Relaxed structures: K5NaSe3

In K5NaSe3, every Na atom was replaced by Li, Cu or Ag. Each began in the structure of K5NaSe3, and the atoms and the lattice relaxed within its symmetry.

K5NaSe3 (P-62m), unstable to distortion according to a learned potential, relaxed in r2SCAN (VASP):
{"group": "P-62m", "cell": {"a": 8.931, "c": 4.742}, "sites": [["K", "2c", "1/3", "2/3", 0], ["K", "3g", 0, 0.2908, 0.5], ["Na", "1a", 0, 0, 0], ["Se", "3f", 0, 0.695, 0]]}

K5NaSe3 (P-62m), unstable to distortion according to a learned potential, relaxed in PBEsol (VASP):
{"group": "P-62m", "cell": {"a": 8.876, "c": 4.693}, "sites": [["K", "2c", "1/3", "2/3", 0], ["K", "3g", 0, 0.2901, 0.5], ["Na", "1a", 0, 0, 0], ["Se", "3f", 0, 0.6937, 0]]}

K5NaSe3 (P-62m), unstable to distortion according to a learned potential, relaxed in revPBE+D3(BJ) (CP2K):
{"group": "P-62m", "cell": {"a": 8.854, "c": 4.579}, "sites": [["K", "2c", "1/3", "2/3", 0], ["K", "3g", 0, 0.3012, 0.5], ["Na", "1a", 0, 0, 0], ["Se", "3f", 0, 0.6907, 0]]}

K5LiSe3 (P-62m), relaxed in r2SCAN (VASP):
{"group": "P-62m", "cell": {"a": 8.734, "c": 4.806}, "sites": [["K", "2c", "1/3", "2/3", 0], ["K", "3g", 0, 0.2738, 0.5], ["Li", "1a", 0, 0, 0], ["Se", "3f", 0, 0.7157, 0]]}

K5LiSe3 (P-62m), relaxed in revPBE+D3(BJ) (CP2K):
{"group": "P-62m", "cell": {"a": 8.628, "c": 4.674}, "sites": [["K", "2c", "1/3", "2/3", 0], ["K", "3g", 0, 0.283, 0.5], ["Li", "1a", 0, 0, 0], ["Se", "3f", 0, 0.7131, 0]]}

K5CuSe3 (P-62m), relaxed in r2SCAN (VASP):
{"group": "P-62m", "cell": {"a": 8.706, "c": 4.872}, "sites": [["Cu", "1a", 0, 0, 0], ["K", "2c", "1/3", "2/3", 0], ["K", "3g", 0, 0.2591, 0.5], ["Se", "3f", 0, 0.7227, 0]]}

K5CuSe3 (P-62m), relaxed in revPBE+D3(BJ) (CP2K):
{"group": "P-62m", "cell": {"a": 8.602, "c": 4.717}, "sites": [["Cu", "1a", 0, 0, 0], ["K", "2c", "1/3", "2/3", 0], ["K", "3g", 0, 0.2706, 0.5], ["Se", "3f", 0, 0.717, 0]]}

K5AgSe3 (P-62m), relaxed in r2SCAN (VASP):
{"group": "P-62m", "cell": {"a": 8.883, "c": 4.803}, "sites": [["Ag", "1a", 0, 0, 0], ["K", "2c", "1/3", "2/3", 0], ["K", "3g", 0, 0.2654, 0.5], ["Se", "3f", 0, 0.7052, 0]]}

K5AgSe3 (P-62m), relaxed in revPBE+D3(BJ) (CP2K):
{"group": "P-62m", "cell": {"a": 8.777, "c": 4.632}, "sites": [["Ag", "1a", 0, 0, 0], ["K", "2c", "1/3", "2/3", 0], ["K", "3g", 0, 0.2787, 0.5], ["Se", "3f", 0, 0.6999, 0]]}

K5CuSe3 (P-62m), held on the lattice of K5NaSe3, relaxed in r2SCAN (VASP):
{"group": "P-62m", "cell": {"a": 8.931, "c": 4.741}, "sites": [["Cu", "1a", 0, 0, 0], ["K", "2c", "1/3", "2/3", 0], ["K", "3g", 0, 0.2549, 0.5], ["Se", "3f", 0, 0.726, 0]]}

K5CuSe3 (P-62m), held on the lattice of K5NaSe3, relaxed in PBEsol (VASP):
{"group": "P-62m", "cell": {"a": 8.876, "c": 4.693}, "sites": [["Cu", "1a", 0, 0, 0], ["K", "2c", "1/3", "2/3", 0], ["K", "3g", 0, 0.2541, 0.5], ["Se", "3f", 0, 0.727, 0]]}

K5CuSe3 (P-62m), held on the lattice of K5NaSe3, relaxed in revPBE+D3(BJ) (CP2K):
{"group": "P-62m", "cell": {"a": 8.853, "c": 4.58}, "sites": [["Cu", "1a", 0, 0, 0], ["K", "2c", "1/3", "2/3", 0], ["K", "3g", 0, 0.266, 0.5], ["Se", "3f", 0, 0.7202, 0]]}
